Relaxed crystal structures

Fe5Ru4Ge3 (I4/mmm), relaxed in r2SCAN:
{"group": "I4/mmm", "cell": {"a": 4.181, "c": 17.538}, "sites": [["Fe", "2a", 0, 0, 0], ["Fe", "4e", 0, 0, 0.3258], ["Fe", "4d", 0, 0.5, 0.25], ["Ru", "8g", 0, 0.5, 0.0855], ["Ge", "2b", 0, 0, 0.5], ["Ge", "4e", 0, 0, 0.1685]]}
